Relaxed structures: P3121 GeO2(10-11) on P2/c ScTaO4(010)

2 cells of GeO2(10-11) on 3 of ScTaO4(010), with [1-210] along [001]; the film is strained by +4.3% and +1.1% in the plane and −1.0% along its normal. The learned potential PET-MAD placed the film on the substrate, for up to three pairs of terminations. DFT then relaxed up to 6 Å on each side of the interface, with the rest of the substrate held and the rest of the film rigid, and the same atoms of each slab alone.

The interface (36 Ge, 168 O, 24 Sc and 24 Ta atoms), relaxed in r2SCAN+rVV10:
252
Lattice="0.1299 5.1068 0 -14.4101 0 0 0 0 56" pbc="T T F"
O -10.849 0.28 7.169
O -6.046 0.28 7.169
O -1.242 0.28 7.169
O -13.118 2.287 7.168
O -8.315 2.287 7.168
O -3.511 2.287 7.168
Sc -9.517 3.837 7.778
Sc -4.713 3.837 7.778
Sc 0.09 3.837 7.778
Ta -11.986 1.281 8.256
Ta -7.182 1.281 8.256
Ta -2.379 1.281 8.256
O -10.867 2.829 8.789
O -6.064 2.829 8.789
O -1.26 2.829 8.789
O -12.97 4.843 8.793
O -8.166 4.843 8.793
O -3.363 4.843 8.793
O -10.941 0.292 9.942
O -6.137 0.292 9.942
O -1.334 0.292 9.942
O -13.021 2.269 9.94
O -8.217 2.269 9.94
O -3.414 2.269 9.94
Ta -11.911 3.831 10.4
Ta -7.108 3.831 10.4
Ta -2.304 3.831 10.4
Sc -9.574 1.276 11.159
Sc -4.771 1.276 11.159
Sc 0.033 1.276 11.159
O -10.668 3.024 11.556
O -5.864 3.024 11.556
O -1.061 3.024 11.556
O -13.157 4.637 11.557
O -8.354 4.637 11.557
O -3.55 4.637 11.557
O -10.729 0.482 12.834
O -5.926 0.482 12.834
O -1.123 0.482 12.834
O -13.223 2.072 12.834
O -8.419 2.072 12.834
O -3.616 2.072 12.834
Sc -9.509 3.83 13.189
Sc -4.706 3.83 13.189
Sc 0.097 3.83 13.189
Ta -11.976 1.277 14.014
Ta -7.173 1.277 14.014
Ta -2.369 1.277 14.014
O -10.887 2.881 14.423
O -6.084 2.881 14.423
O -1.281 2.881 14.423
O -12.934 4.779 14.423
O -8.131 4.779 14.423
O -3.328 4.779 14.423
O -10.952 0.328 15.62
O -6.149 0.328 15.62
O -1.346 0.328 15.62
O -12.999 2.226 15.62
O -8.196 2.226 15.62
O -3.393 2.226 15.62
Ta -11.911 3.83 16.028
Ta -7.108 3.83 16.028
Ta -2.304 3.83 16.028
Sc -9.574 1.277 16.853
Sc -4.771 1.277 16.853
Sc 0.033 1.277 16.853
O -10.664 3.035 17.208
O -5.861 3.035 17.208
O -1.058 3.035 17.208
O -13.158 4.625 17.208
O -8.354 4.625 17.208
O -3.551 4.625 17.208
O -10.729 0.482 18.509
O -5.926 0.482 18.509
O -1.123 0.482 18.509
O -13.223 2.072 18.509
O -8.419 2.072 18.509
O -3.616 2.072 18.509
Sc -9.509 3.83 18.865
Sc -4.706 3.83 18.865
Sc 0.097 3.83 18.865
Ta -11.976 1.277 19.689
Ta -7.173 1.277 19.689
Ta -2.369 1.277 19.689
O -10.887 2.881 20.098
O -6.084 2.881 20.098
O -1.281 2.881 20.098
O -12.934 4.779 20.098
O -8.131 4.779 20.098
O -3.328 4.779 20.098
O -10.952 0.328 21.295
O -6.149 0.328 21.295
O -1.346 0.328 21.295
O -12.999 2.226 21.295
O -8.196 2.226 21.295
O -3.393 2.226 21.295
Ta -11.911 3.83 21.704
Ta -7.108 3.83 21.704
Ta -2.304 3.83 21.704
Sc -9.574 1.277 22.528
Sc -4.771 1.277 22.528
Sc 0.033 1.277 22.528
O -10.664 3.035 22.884
O -5.861 3.035 22.884
O -1.058 3.035 22.884
O -13.158 4.625 22.884
O -8.354 4.625 22.884
O -3.551 4.625 22.884
O -5.919 0.45 24.138
O -8.438 2.08 24.15
O -3.591 2.104 24.125
O -10.756 0.481 24.219
O -1.113 0.48 24.182
O -13.236 2.041 24.241
Sc -14.246 3.846 24.533
Sc -4.696 3.836 24.537
Sc -9.576 3.807 24.578
Ta -7.2 1.234 25.285
Ta -2.35 1.333 25.307
Ta -11.995 1.247 25.428
O -6.063 2.812 25.69
O -1.274 2.958 25.716
O -10.908 2.818 25.847
O -12.908 4.71 25.824
O -8.186 4.793 25.755
O -3.377 4.92 25.794
O -3.438 2.373 26.843
O -6.113 0.247 26.907
O -8.157 2.163 26.883
O -10.956 0.185 26.988
O -1.355 0.445 26.98
O -12.992 2.192 27.136
Ta -7.02 3.736 27.346
Ta -2.239 3.881 27.303
Ta -11.946 3.825 27.601
Sc -9.405 0.996 27.922
Sc -4.728 1.325 27.939
Sc -0.021 1.324 28.282
O -13.364 4.701 28.417
O -10.585 2.571 28.487
O -5.917 2.838 28.489
O -1.215 2.982 28.48
O -8.281 4.483 28.475
O -3.347 4.723 28.682
O -11.329 4.399 29.712
O -4.037 1.685 29.858
O -9.285 1.249 30.093
O -6.608 0.536 30.244
O -13.784 2.738 30.246
Ge -10.083 2.912 30.215
O -1.385 0.965 30.286
Ge -2.986 0.086 30.399
Ge -8.184 0.163 30.942
O -8.648 3.642 30.897
Ge -12.51 3.783 30.914
Ge -0.959 2.529 31.035
O -2.229 3.663 31.037
Ge -5.294 1.356 31.063
O -11.309 2.616 31.485
O -4.21 0.133 31.739
O -5.805 2.683 32.041
O -13.064 5.021 32.003
O -7.946 0.368 32.684
O -0.39 2.478 32.689
O -2.314 0.701 33.539
O -9.462 3.259 33.534
Ge -12.679 0.045 33.703
Ge -5.398 2.699 33.758
O -11.188 0.943 33.907
O -3.892 3.523 34.031
Ge -8.156 4.331 33.979
Ge -0.953 1.636 34.099
O -12.291 3.508 34.213
O -5.179 1.039 34.257
Ge -3.708 0.091 34.402
Ge -10.816 2.588 34.4
O -6.776 3.396 34.538
O -14.027 0.635 34.638
O -8.633 0.199 35.374
O -1.363 2.753 35.374
O -3.205 0.17 36.081
O -10.345 2.724 36.081
O -12.172 0.73 36.871
O -4.902 3.283 36.871
Ge -8.115 0.115 37.044
Ge -0.845 2.669 37.044
O -6.628 1.018 37.263
O -13.768 3.572 37.263
Ge -10.807 1.697 37.413
Ge -3.537 4.25 37.413
O -0.591 1.019 37.554
O -7.731 3.573 37.554
Ge -13.533 0.095 37.777
Ge -6.263 2.648 37.777
O -9.467 0.716 37.976
O -2.197 3.269 37.976
O -4.045 0.199 38.746
O -11.185 2.753 38.746
O -13.026 0.17 39.452
O -5.756 2.724 39.452
O -7.584 0.73 40.243
O -0.314 3.283 40.243
Ge -3.527 0.115 40.416
Ge -10.667 2.669 40.416
O -2.039 1.018 40.635
O -9.179 3.572 40.635
Ge -6.219 1.697 40.785
Ge -13.359 4.25 40.785
O -10.413 1.019 40.926
O -3.143 3.573 40.926
Ge -8.945 0.095 41.148
Ge -1.675 2.648 41.148
O -4.879 0.716 41.347
O -12.019 3.269 41.347
O -13.866 0.199 42.117
O -6.596 2.753 42.117
O -8.438 0.17 42.824
O -1.168 2.724 42.824
O -2.995 0.73 43.615
O -10.136 3.283 43.615
Ge -13.286 0.189 43.751
Ge -6.016 2.742 43.751
O -11.875 1.172 43.865
O -4.605 3.725 43.865
Ge -1.733 1.784 44.163
Ge -8.873 4.338 44.163
O -5.794 1.144 44.374
O -12.934 3.698 44.374
Ge -4.345 0.16 44.596
Ge -11.485 2.714 44.596
O -0.282 0.808 44.794
O -7.422 3.362 44.794
O -9.518 0.307 45.393
O -2.248 2.86 45.393
O -3.778 0.212 46.217
O -10.918 2.766 46.217
Ge -14.385 0.448 46.739
O -12.712 0.767 46.675
Ge -7.115 3.001 46.739
O -5.442 3.32 46.675
O -7.496 1.347 46.959
O -0.226 3.901 46.959
Ge -8.992 0.437 47.079
Ge -1.723 2.99 47.079
O -1.163 1.395 47.541
O -8.303 3.949 47.541
Ge -11.659 1.931 47.648
Ge -4.388 4.484 47.648
O -10.26 0.925 48.108
O -2.99 3.478 48.108
O -5.303 0.257 48.798
O -12.444 2.81 48.798

The strained slab of P3121 GeO2(10-11) alone (36 Ge and 72 O atoms), relaxed in r2SCAN+rVV10:
108
Lattice="0.1299 5.1068 0 -14.4101 0 0 0 0 33.6" pbc="T T F"
O -4.092 1.065 7.217
O -11.232 3.618 7.217
O -6.807 0.485 7.79
O -13.947 3.038 7.79
O -9.629 1.039 7.959
O -2.359 3.593 7.959
Ge -2.952 0.141 8.248
Ge -10.092 2.695 8.248
O -1.418 0.972 8.318
O -8.558 3.525 8.318
Ge -5.345 1.107 8.495
Ge -12.485 3.661 8.495
Ge -8.303 0.099 8.603
Ge -1.033 2.652 8.603
O -4.253 0.081 9.488
O -5.652 2.541 9.459
O -11.393 2.635 9.488
O -12.792 5.095 9.459
O -7.975 0.317 10.306
O -0.705 2.871 10.306
O -2.311 0.689 11.136
O -9.451 3.242 11.135
Ge -12.608 0.077 11.207
Ge -5.338 2.63 11.207
O -11.134 0.934 11.591
Ge -0.991 1.73 11.611
O -3.865 3.488 11.591
Ge -8.131 4.284 11.611
O -5.171 1.029 11.884
O -12.311 3.583 11.884
Ge -3.709 0.062 12.002
O -13.988 0.785 11.993
Ge -10.849 2.616 12.002
O -6.718 3.338 11.993
O -8.623 0.175 12.977
O -1.353 2.728 12.977
O -3.195 0.146 13.683
O -10.335 2.699 13.683
O -12.162 0.705 14.474
O -4.892 3.259 14.474
Ge -8.105 0.091 14.647
Ge -0.835 2.644 14.647
O -6.618 0.994 14.866
O -13.758 3.547 14.866
Ge -10.797 1.673 15.016
Ge -3.527 4.226 15.016
O -0.581 0.995 15.157
O -7.721 3.548 15.157
Ge -13.523 0.07 15.379
Ge -6.253 2.624 15.379
O -9.458 0.692 15.579
O -2.188 3.245 15.579
O -4.035 0.175 16.348
O -11.175 2.728 16.348
O -13.017 0.146 17.055
O -5.747 2.699 17.055
O -7.574 0.705 17.846
O -0.304 3.259 17.846
Ge -3.517 0.091 18.019
Ge -10.657 2.644 18.019
O -2.03 0.994 18.238
O -9.17 3.547 18.238
Ge -6.209 1.673 18.388
Ge -13.349 4.226 18.388
O -10.403 0.995 18.529
O -3.133 3.548 18.529
Ge -8.935 0.07 18.751
Ge -1.665 2.624 18.751
O -4.869 0.692 18.95
O -12.009 3.245 18.95
O -13.857 0.175 19.72
O -6.587 2.728 19.72
O -8.428 0.146 20.427
O -1.158 2.699 20.427
O -2.986 0.705 21.217
O -10.126 3.259 21.217
Ge -13.276 0.165 21.354
Ge -6.006 2.718 21.354
O -11.866 1.147 21.467
O -4.596 3.701 21.467
Ge -1.723 1.76 21.765
Ge -8.863 4.314 21.765
O -5.784 1.12 21.977
O -12.924 3.673 21.977
Ge -4.335 0.136 22.199
Ge -11.476 2.689 22.199
O -0.272 0.784 22.397
O -7.412 3.337 22.397
O -9.508 0.282 22.995
O -2.238 2.836 22.995
O -3.768 0.188 23.819
O -10.908 2.741 23.819
Ge -14.375 0.423 24.342
O -12.702 0.742 24.278
Ge -7.105 2.977 24.342
O -5.432 3.296 24.278
O -7.486 1.323 24.562
O -0.216 3.876 24.562
Ge -8.983 0.412 24.682
Ge -1.713 2.966 24.682
O -1.153 1.371 25.144
O -8.293 3.924 25.144
Ge -11.649 1.906 25.251
Ge -4.379 4.46 25.251
O -10.25 0.9 25.711
O -2.98 3.454 25.711
O -5.294 0.232 26.401
O -12.434 2.786 26.401
